Relaxed structures from a DFT study of the (110) twin boundary in monoclinic HfO2

They can include metastable forms and reference structures, such as a clean host or a free molecule. Learned potentials proposed many of the starting structures, and made any amorphous part.

One form of the boundary (36 Hf and 72 O atoms), relaxed in r2SCAN:
108
Lattice="5.2949 0 0 -0.8414 7.2311 0 0 0 32.7046" pbc="T T T"
O 4.372 6.107 0.747
O 1.725 6.152 0.704
Hf 3.999 0.642 0.947
O 1.382 3.2 0.87
Hf 3.103 4.436 1.142
O 4.032 2.648 1.414
O 0.401 0.885 2.232
Hf 0.508 6.337 2.496
O 3.041 0.368 2.721
Hf 0.455 2.897 2.66
O 1.896 4.614 2.91
O 4.545 4.662 2.877
O 1.711 2.482 4.335
O 4.376 2.466 4.373
O 0.591 6.664 4.52
Hf 3.162 4.199 4.561
Hf 3.13 0.73 4.723
O 3.269 6.21 4.943
Hf 0.532 2.667 6.131
O 4.739 4.391 6.095
O 2.123 4.021 6.296
O 1.924 0.938 6.436
Hf -0.422 6.466 6.352
O 4.559 1 6.46
O 3.27 6.109 7.821
Hf 3.065 0.561 8.096
O 1.003 2.769 8.186
O 0.583 6.385 8.167
Hf 2.645 4.177 8.256
O 3.691 2.493 8.531
O 1.503 4.553 9.916
O 4.138 4.615 9.892
Hf -0.001 2.85 10
O 2.544 0.406 10.057
Hf 0.111 6.283 10.221
O 5.16 0.775 10.257
O 3.69 2.594 11.41
Hf 2.71 4.346 11.63
Hf 3.583 0.584 11.791
O 1.011 3.049 11.833
O 1.29 6.098 12.017
O 3.955 6.082 11.979
O 2.317 0.998 13.442
O 4.966 1.046 13.475
O 2.621 3.983 13.631
Hf 0.034 6.512 13.692
Hf 0.929 2.721 13.856
O -0.02 4.501 14.121
O 3.611 6.264 14.938
Hf 3.523 0.82 15.211
Hf 3.578 4.258 15.405
O 0.961 6.816 15.482
O 2.146 2.537 15.648
O 4.792 2.492 15.605
O -0.339 4.74 17.099
O 2.308 4.694 17.056
O 3.492 0.415 17.223
Hf 0.875 2.973 17.299
Hf 0.93 6.411 17.494
O 0.842 0.967 17.766
O 4.473 2.73 18.584
Hf 3.525 4.51 18.849
Hf 4.419 0.719 19.013
O 1.833 3.248 19.074
O -0.512 6.185 19.229
O 2.137 6.233 19.263
O 0.498 1.149 20.725
O 3.163 1.133 20.687
O 3.442 4.182 20.872
Hf 0.871 6.647 20.913
Hf 1.744 2.885 21.075
O 0.764 4.637 21.295
O -0.707 6.456 22.447
Hf 4.342 0.948 22.483
O 1.91 6.826 22.648
Hf 4.455 4.381 22.704
O 0.315 2.616 22.812
O 2.951 2.678 22.788
O 0.762 4.738 24.174
Hf 1.809 3.054 24.449
O 3.871 0.846 24.538
O 3.45 4.462 24.519
Hf 1.388 6.67 24.608
O 1.183 1.123 24.883
O -0.106 6.232 26.245
O 2.53 6.293 26.269
Hf 4.876 0.765 26.353
O 2.33 3.21 26.409
O -0.286 2.84 26.609
Hf 3.922 4.564 26.574
O 1.185 1.021 27.762
Hf 1.323 6.501 27.982
Hf 1.291 3.032 28.143
O 3.863 0.567 28.185
O 0.078 4.765 28.332
O 2.742 4.749 28.37
O -0.091 2.569 29.827
O 2.557 2.617 29.794
Hf 3.998 4.335 30.044
O 1.412 6.863 29.983
Hf 3.945 0.894 30.208
O 4.052 6.346 30.473
O 0.422 4.583 31.291
Hf 1.351 2.795 31.563
O 3.071 4.031 31.834
Hf 0.455 6.589 31.758
O 0.082 1.124 31.957
O 2.729 1.079 32.001

One form of the boundary (36 Hf and 72 O atoms), relaxed in r2SCAN:
108
Lattice="5.2949 0 0 -0.8414 7.2311 0 4.0635 0.6981 32.6357" pbc="T T T"
O 2.311 6.378 0.827
O 3.161 2.437 0.946
O -0.306 6.461 0.996
O 0.517 2.679 1.137
Hf 0.801 4.766 1.081
Hf 1.642 0.957 1.196
O 4.469 4.486 2.368
Hf 3.498 6.261 2.519
Hf 4.274 2.491 2.671
O 1.837 4.911 2.791
O 2.859 0.774 2.909
O 5.508 0.808 2.929
O 3.066 2.894 4.371
O 0.419 2.973 4.41
Hf 1.62 1.208 4.629
O 3.386 5.901 4.557
Hf 1.7 4.632 4.821
O 0.741 6.416 5.028
O 5.216 0.947 5.869
Hf 4.291 2.736 6.13
Hf 4.344 6.171 6.32
O 2.558 1.51 6.417
O 5.565 4.412 6.539
O 2.915 4.449 6.586
O 3.068 6.612 7.975
O 0.425 6.671 8.023
O 4.284 2.308 8.142
Hf 1.638 4.9 8.246
Hf 2.547 1.101 8.429
O 1.639 2.903 8.723
O 5.187 4.639 9.446
Hf 4.289 6.444 9.748
Hf 5.191 2.644 9.935
O 2.538 5.249 10.042
O 3.765 0.929 10.206
O 6.413 0.875 10.152
O 3.908 3.093 11.585
O 1.261 3.151 11.639
O 4.298 6.001 11.752
Hf 2.481 1.379 11.856
Hf 2.547 4.81 12.047
O 1.652 6.619 12.353
O 6.022 1.116 13.052
Hf 5.129 2.924 13.361
Hf 5.194 6.356 13.551
O 3.374 1.736 13.656
O 3.768 4.641 13.823
O 6.415 4.584 13.767
O 3.908 6.806 15.199
O 1.261 6.863 15.254
O 5.143 2.479 15.365
Hf 2.481 5.092 15.471
Hf 3.388 1.292 15.66
O 2.496 3.101 15.97
O 6.021 4.828 16.666
Hf 5.129 6.637 16.975
Hf 6.035 2.837 17.165
O 3.374 5.45 17.271
O 4.609 1.123 17.437
O 7.256 1.066 17.382
O 4.749 3.288 18.813
O 2.102 3.345 18.868
O 5.142 6.193 18.979
Hf 3.323 1.574 19.085
Hf 3.388 5.005 19.275
O 2.495 6.813 19.584
O 6.865 1.311 20.283
Hf 5.97 3.119 20.589
Hf 6.036 6.55 20.779
O 4.219 1.928 20.884
O 7.256 4.779 20.997
O 4.609 4.836 21.051
O 4.751 7 22.429
O 2.104 7.055 22.484
O 5.979 2.68 22.594
Hf 3.326 5.286 22.701
Hf 4.228 1.485 22.888
O 3.33 3.29 23.19
O 6.878 5.026 23.912
Hf 5.97 6.829 24.206
Hf 6.879 3.029 24.39
O 4.233 5.621 24.494
O 8.092 1.258 24.612
O 5.449 1.317 24.661
O 5.602 3.48 26.049
O 2.952 3.517 26.097
O 5.959 6.419 26.219
Hf 4.173 1.758 26.316
Hf 4.226 5.193 26.506
O 3.301 6.982 26.767
O 7.776 1.513 27.607
Hf 6.816 3.297 27.815
Hf 6.897 6.721 28.007
O 5.131 2.029 28.078
O 8.098 4.956 28.226
O 5.451 5.035 28.265
O 3.009 7.121 29.706
O 5.658 7.155 29.726
O 6.68 3.019 29.845
Hf 4.243 5.439 29.965
Hf 5.019 1.668 30.116
O 4.048 3.443 30.268
Hf 6.875 6.972 31.44
O 8 5.25 31.499
O 8.823 1.468 31.64
Hf 7.716 3.164 31.555
O 5.356 5.493 31.69
O 6.206 1.551 31.809

One form of the boundary (36 Hf and 72 O atoms), relaxed in r2SCAN:
108
Lattice="5.2949 0 0 -0.8414 7.2311 0 0 0 32.4407" pbc="T T T"
O 2.651 6.353 0.399
Hf 3.579 4.563 0.68
Hf 3.523 1.129 0.848
O 0.003 5.796 0.938
O 4.957 2.847 1.1
O 2.312 2.895 1.064
O 4.789 0.693 2.506
O 2.145 0.659 2.555
O 3.63 4.931 2.702
Hf 0.93 2.42 2.755
Hf 0.051 6.192 2.943
O 0.996 4.426 3.214
O 2.572 2.642 4.12
Hf 3.576 0.886 4.276
O -0.078 2.209 4.492
Hf 2.69 4.662 4.52
O 1.486 6.428 4.68
O 4.123 6.389 4.681
O 1.243 4.311 6.246
O 3.873 4.287 6.244
O 3.819 1.15 6.298
Hf 0.02 6.033 6.339
Hf 0.183 2.491 6.506
O 1.224 0.798 6.659
O 4.027 6.2 7.93
O 1.426 6.226 8.012
Hf 3.026 0.934 8.131
Hf 2.605 4.549 8.089
O 1.846 2.611 8.208
O 4.448 2.585 8.29
O 0.803 4.414 9.561
Hf -0.238 6.106 9.715
Hf 0.441 2.417 9.882
O 3.399 4.766 9.922
O 1.664 0.695 9.975
O 4.294 0.671 9.977
O 1.907 2.812 11.541
O 4.543 2.774 11.54
Hf 3.111 1.047 11.701
O -0.498 5.825 11.728
Hf 3.156 4.501 11.944
O 2.151 6.258 12.1
O 1.416 0.81 13.007
Hf 0.471 2.576 13.277
O 4.051 1.315 13.518
Hf 0.509 6.036 13.465
O 1.724 4.274 13.666
O 4.368 4.309 13.714
O 4.536 6.462 15.12
O 1.891 6.511 15.156
O 0.424 2.181 15.282
Hf 3.102 4.745 15.372
Hf 4 0.947 15.541
O 3.071 2.737 15.821
O 1.382 4.494 16.62
Hf 0.454 6.284 16.9
Hf 1.352 2.487 17.069
O 4.03 5.051 17.158
O 2.562 0.721 17.285
O -0.083 0.769 17.321
O 0.085 2.922 18.727
O 2.729 2.957 18.775
O 0.402 5.916 18.923
Hf 3.945 1.195 18.976
Hf 3.982 4.655 19.164
O 3.037 6.421 19.434
O 2.302 0.973 20.341
Hf 1.298 2.73 20.497
O 4.952 1.406 20.713
Hf 1.342 6.184 20.74
O 2.547 4.419 20.9
O -0.09 4.458 20.901
O 1.055 2.465 22.518
O 2.79 6.536 22.466
O 0.159 6.56 22.464
Hf 4.012 4.814 22.559
Hf 4.691 1.125 22.726
O 3.65 2.817 22.879
O 0.006 4.646 24.151
O 2.607 4.621 24.233
Hf 1.428 6.297 24.309
O 3.028 1.005 24.429
Hf 1.849 2.682 24.352
O 0.426 1.031 24.51
O 3.229 6.433 25.782
Hf 4.27 4.741 25.935
Hf 4.433 1.199 26.102
O 0.634 6.081 26.143
O 0.58 2.944 26.197
O 3.211 2.92 26.195
O 0.331 0.842 27.76
O 2.967 0.803 27.761
Hf 1.763 2.569 27.921
O 4.531 5.022 27.948
Hf 0.877 6.345 28.164
O 1.881 4.589 28.32
O 3.458 2.806 29.227
Hf 4.403 1.04 29.498
O 0.823 2.3 29.738
Hf 3.524 4.811 29.685
O -0.335 6.538 29.934
O 2.308 6.572 29.886
O -0.504 4.384 31.341
O 2.142 4.336 31.376
O 4.451 1.435 31.503
Hf 0.931 6.102 31.592
Hf 0.874 2.668 31.761
O 1.803 0.879 32.041

One form of the boundary (40 Hf and 80 O atoms), relaxed in r2SCAN:
120
Lattice="5.2949 0 0 -0.8414 7.2311 0 0.8494 -3.5159 36.3251" pbc="T T T"
O 4.372 6.107 0.747
O 1.725 6.152 0.704
Hf 3.999 0.642 0.947
O 1.381 3.202 0.87
Hf 3.102 4.436 1.142
O 4.031 2.648 1.415
O 0.402 0.885 2.23
Hf 0.508 6.336 2.496
O 3.043 0.366 2.722
Hf 0.455 2.896 2.66
O 1.896 4.613 2.911
O 4.545 4.661 2.877
O 1.711 2.482 4.335
O 4.376 2.465 4.373
O 0.589 6.665 4.519
Hf 3.162 4.198 4.561
Hf 3.13 0.729 4.723
O 3.268 6.209 4.944
Hf 0.532 2.666 6.131
O 4.742 4.391 6.094
O 2.126 4.017 6.297
O 1.923 0.936 6.436
Hf -0.423 6.465 6.352
O 4.558 0.999 6.46
O 3.268 6.107 7.82
Hf 3.064 0.56 8.096
O 1.004 2.768 8.187
O 0.58 6.387 8.169
Hf 2.646 4.174 8.257
O 3.692 2.49 8.533
O 1.504 4.552 9.917
O 4.139 4.616 9.893
Hf 0 2.85 10.003
O 2.552 0.398 10.058
Hf 0.956 -0.949 10.225
O 5.169 0.777 10.266
O 3.687 2.592 11.407
Hf 2.711 4.346 11.63
Hf 3.587 0.583 11.794
O 1.009 3.055 11.837
O 4.802 -1.151 11.982
O 2.136 -1.133 12.022
O 2.319 1 13.444
O 4.968 1.049 13.477
O 2.631 3.974 13.63
Hf 0.878 -0.716 13.696
Hf 0.934 2.721 13.861
O -0.007 4.506 14.131
O 4.444 -0.969 14.925
Hf 3.527 0.824 15.214
Hf 3.584 4.259 15.403
O 1.792 -0.395 15.493
O 4.801 2.493 15.605
O 2.153 2.54 15.657
O 2.305 4.702 17.049
O -0.341 4.755 17.096
O 3.518 0.396 17.221
Hf 0.876 2.983 17.309
Hf 1.78 -0.812 17.502
O 0.872 0.988 17.797
O 4.431 2.728 18.528
Hf 3.523 4.527 18.823
Hf 4.426 0.732 19.016
O 1.785 3.319 19.104
O 5.644 -1.04 19.229
O 2.998 -0.987 19.276
O 0.502 1.222 20.72
O 3.15 1.175 20.668
O 3.511 4.11 20.832
Hf 1.719 -0.544 20.923
Hf 1.776 2.891 21.111
O 0.859 4.684 21.4
O 5.31 -0.791 22.194
Hf 4.368 0.994 22.464
Hf 4.424 4.431 22.629
O 2.671 -0.259 22.695
O 0.335 2.666 22.849
O 2.984 2.716 22.881
O 3.166 4.849 24.303
O 0.501 4.866 24.343
O 4.294 0.661 24.488
Hf 1.716 3.132 24.531
Hf 2.592 -0.631 24.695
O 1.616 1.123 24.919
O 0.134 2.938 26.059
Hf 4.347 4.665 26.1
Hf 5.303 0.865 26.322
O 2.75 3.317 26.267
O 1.164 -0.9 26.432
O 3.799 -0.837 26.408
O 1.611 1.225 27.792
Hf 2.657 -0.459 28.068
O 4.299 0.947 28.138
O 4.723 -2.672 28.156
Hf 2.239 3.156 28.229
O 2.034 -2.391 28.505
O 0.745 2.716 29.865
O 3.38 2.779 29.89
Hf 5.726 -2.75 29.973
O 3.177 -0.302 30.028
O 0.561 -0.675 30.231
Hf 4.771 1.049 30.194
O 2.035 -2.493 31.381
Hf 2.173 2.986 31.602
O 4.714 -2.95 31.806
Hf 2.141 -0.483 31.764
O 0.927 1.25 31.952
O 3.592 1.234 31.99
O 0.758 -0.946 33.448
O 3.407 -0.898 33.414
O 2.26 3.349 33.603
Hf 4.848 0.819 33.665
Hf 4.795 -2.621 33.829
O 4.901 2.83 34.095
O 1.272 1.067 34.91
Hf 2.2 -0.721 35.183
Hf 1.304 3.073 35.378
O 3.922 0.514 35.455
O 0.931 -2.392 35.578
O 3.578 -2.437 35.621

The boundary's supercell (108 Hf and 216 O atoms), relaxed in r2SCAN:
324
Lattice="9.7484 7.2311 0 -6.1364 7.2311 0 0 0 32.7046" pbc="T T T"
O -0.923 6.106 0.747
O 4.372 6.106 0.747
O -3.569 6.152 0.704
O 1.726 6.152 0.704
O 7.021 6.152 0.704
O 3.531 13.338 0.747
O 1.381 3.202 0.869
Hf -2.137 7.873 0.947
Hf 3.158 7.873 0.947
Hf 8.453 7.873 0.947
O 0.539 10.434 0.869
O 5.834 10.434 0.869
Hf -2.192 4.435 1.142
Hf 3.103 4.435 1.142
Hf 2.262 11.666 1.142
O -1.264 2.647 1.416
O -2.106 9.878 1.416
O 3.19 9.878 1.416
O 0.404 0.885 2.229
O -0.437 8.117 2.229
O 4.858 8.116 2.229
Hf -4.786 6.336 2.496
Hf 0.509 6.336 2.496
Hf 5.804 6.336 2.496
Hf 0.456 2.896 2.66
O -3.092 7.596 2.722
O 2.203 7.596 2.722
O 7.498 7.596 2.722
Hf -0.385 10.127 2.661
Hf 4.91 10.127 2.66
O -3.398 4.612 2.911
O 1.897 4.612 2.911
O -0.749 4.661 2.877
O 4.546 4.661 2.877
O 1.056 11.844 2.911
O 3.705 11.892 2.877
O 1.714 2.48 4.334
O 0.872 9.712 4.334
O 6.167 9.711 4.334
O -0.917 2.464 4.372
O -1.758 9.695 4.372
O 3.537 9.695 4.372
O -4.703 6.664 4.519
O 0.592 6.665 4.519
O 5.887 6.665 4.519
Hf -2.131 4.197 4.561
Hf 3.164 4.197 4.56
Hf 2.323 11.428 4.561
Hf -3.004 7.959 4.723
Hf 2.291 7.959 4.723
Hf 7.586 7.96 4.723
O -2.025 6.208 4.943
O 3.27 6.208 4.943
O 2.429 13.439 4.943
Hf 0.534 2.665 6.129
O -0.552 4.39 6.091
O 4.743 4.39 6.091
Hf -0.308 9.896 6.13
Hf 4.987 9.896 6.13
O 3.902 11.621 6.09
O -3.169 4.018 6.295
O 2.126 4.018 6.295
O 1.284 11.25 6.295
Hf -0.419 6.463 6.351
Hf 4.876 6.463 6.351
O -4.21 8.167 6.437
O 1.085 8.167 6.437
O 6.38 8.167 6.437
Hf 4.034 13.695 6.351
O -0.733 0.997 6.46
O -1.575 8.229 6.46
O 3.72 8.229 6.46
O -2.02 6.106 7.821
O 3.274 6.106 7.822
O 2.433 13.337 7.821
Hf -3.068 7.789 8.097
Hf 2.227 7.789 8.097
Hf 7.522 7.789 8.097
O 1 2.771 8.185
O -4.707 6.379 8.165
O 0.587 6.38 8.165
O 5.882 6.38 8.165
O 0.158 10.002 8.184
O 5.453 10.002 8.184
Hf -2.652 4.176 8.256
Hf 2.643 4.176 8.256
Hf 1.801 11.407 8.257
O -1.607 2.492 8.531
O -2.448 9.723 8.531
O 2.847 9.723 8.531
O -3.793 4.551 9.918
O -1.158 4.613 9.892
O 1.502 4.551 9.917
O 4.137 4.613 9.892
O 0.66 11.782 9.918
O 3.295 11.845 9.892
Hf -0.003 2.849 9.999
Hf -0.845 10.08 10
Hf 4.45 10.08 9.999
O -3.594 7.635 10.056
O 1.701 7.635 10.057
O 6.996 7.635 10.056
Hf -5.185 6.281 10.221
Hf 0.11 6.281 10.221
Hf 5.405 6.281 10.22
O -0.138 0.773 10.252
O -0.979 8.004 10.253
O 4.316 8.004 10.253
O -1.607 2.592 11.409
O -2.448 9.823 11.409
O 2.847 9.823 11.409
Hf -2.587 4.344 11.629
Hf 2.709 4.344 11.629
Hf 1.867 11.575 11.63
O 1.01 3.047 11.832
Hf -2.555 7.813 11.791
Hf 2.74 7.813 11.791
Hf 8.035 7.813 11.791
O 0.168 10.278 11.832
O 5.463 10.278 11.832
O -4.006 6.097 12.017
O -1.341 6.081 11.978
O 1.289 6.097 12.017
O 3.954 6.081 11.978
O 6.584 6.097 12.017
O 3.113 13.312 11.979
O -3.82 8.229 13.442
O 1.475 8.229 13.442
O 6.77 8.229 13.442
O -0.33 1.045 13.475
O -1.171 8.276 13.475
O 4.124 8.276 13.475
O -2.675 3.983 13.631
O 2.62 3.983 13.631
O 1.778 11.214 13.631
Hf -5.261 6.512 13.692
Hf 0.034 6.512 13.692
Hf 5.329 6.512 13.692
Hf 0.928 2.72 13.856
Hf 0.086 9.952 13.856
Hf 5.381 9.952 13.856
O -0.021 4.5 14.12
O 5.274 4.5 14.119
O 4.433 11.732 14.12
O -1.684 6.264 14.939
O 3.611 6.264 14.939
O 2.77 13.495 14.939
Hf -2.613 8.051 15.21
Hf 2.681 8.051 15.21
Hf 7.976 8.051 15.21
Hf -1.717 4.258 15.405
Hf 3.578 4.258 15.405
Hf 2.736 11.489 15.405
O -4.334 6.815 15.482
O 0.961 6.815 15.482
O 6.256 6.815 15.482
O -0.503 2.491 15.605
O 2.145 2.536 15.648
O -1.344 9.723 15.605
O 3.95 9.723 15.605
O 1.304 9.767 15.648
O 6.598 9.768 15.648
O -2.986 4.695 17.056
O -0.338 4.74 17.099
O 2.308 4.695 17.056
O 4.956 4.74 17.099
O 1.467 11.926 17.056
O 4.115 11.971 17.099
O -2.644 7.647 17.223
O 2.651 7.647 17.223
O 7.946 7.647 17.223
Hf 0.876 2.973 17.299
Hf 0.035 10.205 17.3
Hf 5.329 10.205 17.3
Hf -4.364 6.411 17.494
Hf 0.931 6.411 17.494
Hf 6.225 6.411 17.494
O 0.842 0.967 17.765
O 0.001 8.199 17.766
O 5.296 8.199 17.765
O -0.821 2.731 18.585
O -1.662 9.962 18.585
O 3.633 9.962 18.585
Hf -1.769 4.511 18.849
Hf 3.526 4.511 18.848
Hf 2.684 11.742 18.849
Hf -1.717 7.951 19.012
Hf 3.578 7.951 19.012
Hf 8.873 7.951 19.012
O 1.834 3.248 19.074
O 0.992 10.48 19.074
O 6.287 10.48 19.074
O -0.512 6.186 19.23
O 4.783 6.186 19.23
O 3.942 13.417 19.23
O -3.158 6.234 19.263
O 2.137 6.234 19.263
O 7.432 6.234 19.263
O 0.499 1.15 20.726
O -2.972 8.365 20.687
O -0.342 8.381 20.726
O 2.323 8.366 20.687
O 4.953 8.381 20.726
O 7.618 8.365 20.687
O -1.851 4.184 20.872
O 3.444 4.184 20.872
Hf -4.423 6.649 20.914
Hf 0.872 6.649 20.914
Hf 6.167 6.649 20.914
O 2.602 11.415 20.872
Hf 1.745 2.887 21.075
Hf 0.904 10.118 21.075
Hf 6.199 10.118 21.075
O 0.765 4.639 21.296
O 6.06 4.639 21.296
O 5.219 11.87 21.296
O -0.704 6.458 22.452
O 4.591 6.458 22.452
Hf -1.793 8.181 22.484
Hf 3.502 8.182 22.484
Hf 8.797 8.182 22.484
O 3.75 13.69 22.452
O -3.384 6.827 22.648
O 1.911 6.827 22.648
O 7.206 6.827 22.648
Hf -0.838 4.382 22.705
Hf 4.457 4.382 22.705
Hf 3.615 11.613 22.705
O 0.317 2.618 22.813
O 2.952 2.68 22.787
O -0.525 9.849 22.813
O 4.77 9.849 22.813
O 2.11 9.911 22.787
O 7.405 9.911 22.787
O 0.765 4.739 24.174
O 6.06 4.74 24.174
O 5.219 11.971 24.174
Hf 1.811 3.055 24.448
Hf 0.969 10.287 24.448
Hf 6.264 10.286 24.448
O -1.841 4.46 24.52
O 3.454 4.46 24.52
O -2.27 8.083 24.539
O 3.025 8.082 24.539
O 8.319 8.083 24.539
O 2.612 11.691 24.52
Hf -3.91 6.673 24.608
Hf 1.385 6.673 24.607
Hf 6.68 6.674 24.608
O 1.179 1.126 24.884
O 0.338 8.356 24.883
O 5.632 8.357 24.884
O -0.108 6.234 26.245
O 5.187 6.234 26.245
O 4.345 13.465 26.245
O -2.768 6.295 26.267
O 2.527 6.295 26.267
O 7.822 6.295 26.267
Hf -0.422 0.767 26.353
O 2.328 3.213 26.409
Hf -1.264 7.999 26.353
Hf 4.031 7.999 26.353
O 1.486 10.444 26.409
O 6.781 10.444 26.409
O -0.29 2.842 26.614
Hf -1.375 4.566 26.575
Hf 3.92 4.566 26.575
O -1.131 10.073 26.614
O 4.164 10.073 26.614
Hf 3.078 11.797 26.575
O 1.183 1.023 27.761
O 0.342 8.255 27.761
O 5.637 8.255 27.761
Hf -3.974 6.503 27.982
Hf 1.321 6.503 27.982
Hf 6.616 6.503 27.982
Hf 1.289 3.034 28.143
Hf 0.448 10.265 28.144
Hf 5.743 10.265 28.144
O -2.275 7.798 28.185
O 3.02 7.798 28.185
O 8.315 7.798 28.185
O 0.075 4.767 28.332
O 5.37 4.767 28.332
O 4.529 11.998 28.332
O -2.555 4.751 28.37
O 2.74 4.751 28.37
O 1.898 11.982 28.37
O -0.093 2.57 29.828
O 2.556 2.619 29.794
O -0.934 9.801 29.827
O 1.715 9.85 29.794
O 4.361 9.801 29.827
O 7.01 9.85 29.794
Hf -1.298 4.335 30.044
Hf 3.997 4.335 30.044
O -3.886 6.866 29.982
O 1.409 6.866 29.983
O 6.704 6.867 29.983
Hf 3.156 11.566 30.045
Hf -2.192 8.126 30.209
Hf 3.103 8.126 30.209
Hf 8.398 8.126 30.209
O -1.246 6.346 30.476
O 4.049 6.346 30.475
O 3.208 13.577 30.475
O 0.422 4.584 31.289
O 5.718 4.584 31.288
O 4.876 11.815 31.288
Hf 1.35 2.796 31.562
Hf 0.509 10.027 31.563
Hf 5.804 10.027 31.563
O -2.222 4.029 31.835
O 3.073 4.029 31.835
Hf -4.841 6.59 31.758
Hf 0.454 6.59 31.758
Hf 5.749 6.59 31.758
O 2.231 11.26 31.835
O 0.081 1.125 31.958
O -3.409 8.31 32.001
O 1.886 8.31 32.001
O 7.181 8.31 32.001
O -0.76 8.356 31.958
O 4.535 8.356 31.958

The cleaved cell (36 Hf and 72 O atoms), relaxed in r2SCAN:
108
Lattice="5.2949 0 0 -0.8414 7.2311 0 0 0 45.7046" pbc="T T F"
O 2.578 5.873 7.008
Hf 2.717 0.485 7.658
O 4.001 2.351 7.816
O 1.494 2.412 7.877
Hf 2.752 4.078 7.867
O 0.13 6.876 7.879
O 1.449 4.515 9.345
O 4.118 4.587 9.315
Hf 0.07 2.727 9.391
O 2.891 0.048 9.518
Hf 0.112 6.25 9.767
O 0.161 0.857 10.177
O 3.556 2.519 10.708
Hf 2.683 4.319 11.141
Hf 3.651 0.578 11.359
O 0.908 3.198 11.386
O 3.993 5.997 11.5
O 1.351 6.09 11.58
O 2.324 1.018 12.953
O 4.966 1.057 13.006
O 2.73 3.883 13.108
Hf 0.059 6.509 13.208
Hf 0.946 2.731 13.366
O 0.073 4.536 13.74
O 3.578 6.255 14.405
Hf 3.528 0.837 14.739
Hf 3.6 4.269 14.931
O 0.937 6.877 15.016
O 4.812 2.494 15.129
O 2.17 2.558 15.179
O 2.315 4.718 16.571
O -0.337 4.762 16.623
O 3.526 0.407 16.737
Hf 0.887 2.994 16.815
Hf 0.94 6.43 17.018
O 0.873 0.996 17.313
O 4.469 2.746 18.09
Hf 3.532 4.532 18.37
Hf 4.433 0.741 18.538
O 1.83 3.286 18.598
O -0.499 6.204 18.753
O 2.15 6.256 18.788
O 0.506 1.174 20.249
O 3.172 1.158 20.208
O 3.46 4.198 20.391
Hf 0.881 6.672 20.435
Hf 1.755 2.911 20.597
O 0.781 4.664 20.827
Hf 4.351 0.974 22.007
O -0.703 6.478 21.966
Hf 4.467 4.405 22.229
O 1.913 6.859 22.173
O 0.326 2.64 22.337
O 2.962 2.704 22.312
O 0.774 4.765 23.698
Hf 1.82 3.08 23.972
O 3.463 4.486 24.045
O 3.883 0.87 24.063
Hf 1.399 6.696 24.134
O 1.194 1.149 24.41
O -0.094 6.256 25.77
O 2.542 6.319 25.795
Hf 4.886 0.79 25.88
O 2.336 3.24 25.934
O -0.28 2.864 26.139
Hf 3.931 4.59 26.102
O 1.199 1.048 27.284
Hf 1.334 6.526 27.505
O 3.877 0.588 27.715
Hf 1.299 3.059 27.668
O 0.085 4.791 27.857
O 2.75 4.771 27.9
O 2.567 2.639 29.323
O -0.082 2.592 29.351
O 1.417 6.895 29.504
Hf 4.005 4.355 29.578
Hf 3.951 0.921 29.743
O 4.056 6.368 29.997
O 0.438 4.609 30.806
Hf 1.359 2.816 31.082
Hf 0.453 6.618 31.266
O 3.09 4.041 31.373
O 2.727 1.091 31.539
O 0.081 1.15 31.481
O 1.736 6.158 32.928
O 4.378 6.122 32.958
O 1.373 3.238 33.092
Hf 3.99 0.648 33.213
Hf 3.108 4.454 33.401
O 4.016 2.654 33.643
O 0.414 0.897 34.439
Hf 0.522 6.337 34.652
Hf 0.431 2.928 34.843
O 3.063 0.354 34.999
O 4.542 4.688 35.079
O 1.886 4.598 35.175
O 1.668 2.4 36.497
O 4.336 2.5 36.614
O 0.578 6.637 36.684
Hf 3.075 4.175 36.93
Hf 3.063 0.779 37.087
O 3.205 6.205 37.199
Hf 0.51 2.602 38.192
Hf -0.437 6.516 38.316
O 4.739 4.445 38.357
O 4.524 0.964 38.636
O 2.038 3.84 38.553
O 1.738 0.871 38.697
